Relaxed crystal structures

Ge2Sb2Se5 (P-3m1), relaxed in r2SCAN+rVV10:
{"group": "P-3m1", "cell": {"a": 7.97, "c": 16.342}, "sites": [["Sb", "2d", "1/3", "2/3", 0.8907], ["Ge", "6i", 0.1659, 0.8341, 0.1017], ["Ge", "2c", 0, 0, 0.3247], ["Sb", "6i", 0.4983, 0.5017, 0.3201], ["Se", "1a", 0, 0, 0], ["Se", "3e", 0.5, 0, 0], ["Se", "2d", "1/3", "2/3", 0.5867], ["Se", "6i", 0.1636, 0.8364, 0.4112], ["Se", "2d", "1/3", "2/3", 0.1989], ["Se", "6i", 0.1617, 0.8383, 0.7997]]}

AgCu2SbSe4 (I-42m), relaxed in r2SCAN+rVV10:
{"group": "I-42m", "cell": {"a": 5.819, "c": 11.227}, "sites": [["Ag", "2a", 0, 0, 0], ["Cu", "4d", 0, 0.5, 0.25], ["Sb", "2b", 0, 0, 0.5], ["Se", "8i", 0.2458, 0.2458, 0.3591]]}

AgCu2SbSe4 (I-4), relaxed in r2SCAN+rVV10:
{"group": "I-4", "cell": {"a": 5.744, "c": 11.526}, "sites": [["Cu", "2a", 0, 0, 0], ["Sb", "2b", 0, 0, 0.5], ["Cu", "2c", 0, 0.5, 0.25], ["Ag", "2d", 0, 0.5, 0.75], ["Se", "8g", 0.2188, 0.2521, 0.1258]]}
